Relaxed structures: NiAl(110) on Ga-ended Ti2GaC(0001) (211 MAX structure)

The metal film is strained to fit the substrate, and the learned potential PET-MAD placed it. DFT then relaxed the substrate's upper half and the film's two nearest planes, with the rest of the film rigid.

The substrate's slab alone (22 C, 22 Ga and 44 Ti atoms), relaxed in r2SCAN+rVV10:
88
Lattice="-1.5306 7.9532 0 -10.7141 -2.6511 0 0 0 30.4611" pbc="T T F"
Ti -9.184 -1.768 5.5
Ti -10.715 0.883 5.5
Ti -7.654 0.883 5.5
Ti -4.592 0.883 5.5
Ti -1.531 0.883 5.5
Ti -9.184 3.534 5.5
Ti -6.123 3.534 5.5
Ti -3.062 3.534 5.5
Ti -7.654 6.185 5.5
Ti -4.593 6.185 5.5
Ti -1.531 6.185 5.5
C -9.185 -0.001 6.615
C -6.124 -0.001 6.615
C -3.062 -0.001 6.615
C -0.001 0 6.615
C -10.715 2.651 6.615
C -7.654 2.651 6.615
C -4.593 2.651 6.615
C -1.532 2.651 6.615
C -9.185 5.302 6.615
C -6.124 5.302 6.615
C -3.062 5.302 6.615
Ti -10.715 -0.884 7.781
Ti -7.654 -0.884 7.781
Ti -4.593 -0.884 7.781
Ti -9.185 1.767 7.781
Ti -6.123 1.767 7.781
Ti -3.062 1.767 7.781
Ti -10.715 4.418 7.781
Ti -7.654 4.418 7.781
Ti -4.593 4.418 7.781
Ti -1.532 4.418 7.781
Ti -3.062 7.069 7.781
Ga -9.184 -1.767 9.957
Ga -10.714 0.884 9.957
Ga -7.653 0.884 9.957
Ga -4.592 0.884 9.957
Ga -1.531 0.884 9.957
Ga -9.184 3.535 9.957
Ga -6.122 3.535 9.957
Ga -3.061 3.535 9.957
Ga -7.653 6.186 9.957
Ga -4.592 6.186 9.957
Ga -1.531 6.186 9.957
Ti -10.714 -0.884 12.141
Ti -7.653 -0.884 12.141
Ti -4.592 -0.884 12.141
Ti -9.184 1.767 12.141
Ti -6.122 1.767 12.141
Ti -3.061 1.767 12.141
Ti -10.714 4.418 12.141
Ti -7.653 4.418 12.141
Ti -4.592 4.418 12.141
Ti -1.531 4.418 12.141
Ti -3.061 7.069 12.141
C -9.183 0 13.272
C -6.122 0 13.272
C -3.061 0 13.272
C 0 0 13.272
C -10.714 2.651 13.272
C -7.653 2.651 13.272
C -4.592 2.651 13.272
C -1.53 2.651 13.272
C -9.183 5.302 13.272
C -6.122 5.302 13.272
C -3.061 5.302 13.272
Ti -9.183 -1.768 14.435
Ti -10.714 0.883 14.435
Ti -7.652 0.883 14.435
Ti -4.591 0.883 14.435
Ti -1.53 0.883 14.435
Ti -9.183 3.534 14.435
Ti -6.122 3.534 14.435
Ti -3.061 3.534 14.435
Ti -7.652 6.185 14.435
Ti -4.591 6.185 14.435
Ti -1.53 6.185 14.435
Ga -10.715 -0.884 16.573
Ga -7.654 -0.884 16.573
Ga -4.593 -0.884 16.573
Ga -9.184 1.767 16.573
Ga -6.123 1.767 16.573
Ga -3.062 1.767 16.573
Ga -10.715 4.418 16.573
Ga -7.654 4.418 16.573
Ga -4.593 4.418 16.573
Ga -1.532 4.418 16.573
Ga -3.062 7.069 16.573

The strained film alone (32 Al and 32 Ni atoms), relaxed in r2SCAN+rVV10:
64
Lattice="-1.5306 7.9532 0 -10.7141 -2.6511 0 0 0 30.4611" pbc="T T F"
Al -9.993 -1.527 18.693
Al -7.314 -0.865 18.693
Al -4.636 -0.202 18.693
Al -1.957 0.461 18.693
Al -10.758 2.449 18.693
Al -8.08 3.112 18.693
Al -5.401 3.775 18.693
Al -2.722 4.437 18.693
Ni -9.036 0.792 18.893
Ni -6.358 1.455 18.893
Ni -3.679 2.118 18.893
Ni -1.001 2.78 18.893
Ni -9.801 4.769 18.893
Ni -7.123 5.431 18.893
Ni -4.444 6.094 18.893
Ni -1.766 6.757 18.893
Al -10.375 0.46 20.838
Al -7.697 1.122 20.838
Al -5.018 1.785 20.838
Al -2.34 2.448 20.838
Al -11.141 4.436 20.838
Al -8.462 5.099 20.838
Al -5.784 5.762 20.838
Al -3.105 6.425 20.838
Ni -8.653 -1.197 20.859
Ni -5.975 -0.534 20.859
Ni -3.296 0.128 20.859
Ni -0.618 0.791 20.859
Ni -9.419 2.779 20.859
Ni -6.74 3.442 20.859
Ni -4.061 4.105 20.859
Ni -1.383 4.768 20.859
Al -9.992 -1.529 22.888
Al -7.314 -0.867 22.888
Al -4.635 -0.204 22.888
Al -1.957 0.459 22.888
Ni -9.036 0.79 22.888
Ni -6.357 1.453 22.888
Ni -3.679 2.116 22.888
Al -10.758 2.447 22.888
Ni -1 2.778 22.888
Al -8.079 3.11 22.888
Al -5.401 3.773 22.888
Al -2.722 4.435 22.888
Ni -9.801 4.767 22.888
Ni -7.122 5.43 22.888
Ni -4.444 6.092 22.888
Ni -1.765 6.755 22.888
Ni -8.653 -1.198 24.908
Ni -5.975 -0.535 24.908
Ni -3.296 0.127 24.908
Al -10.375 0.459 24.908
Ni -0.617 0.79 24.908
Al -7.696 1.122 24.908
Al -5.018 1.784 24.908
Al -2.339 2.447 24.908
Ni -9.418 2.778 24.908
Ni -6.74 3.441 24.908
Ni -4.061 4.104 24.908
Al -11.14 4.435 24.908
Ni -1.383 4.767 24.908
Al -8.462 5.098 24.908
Al -5.783 5.761 24.908
Al -3.105 6.424 24.908
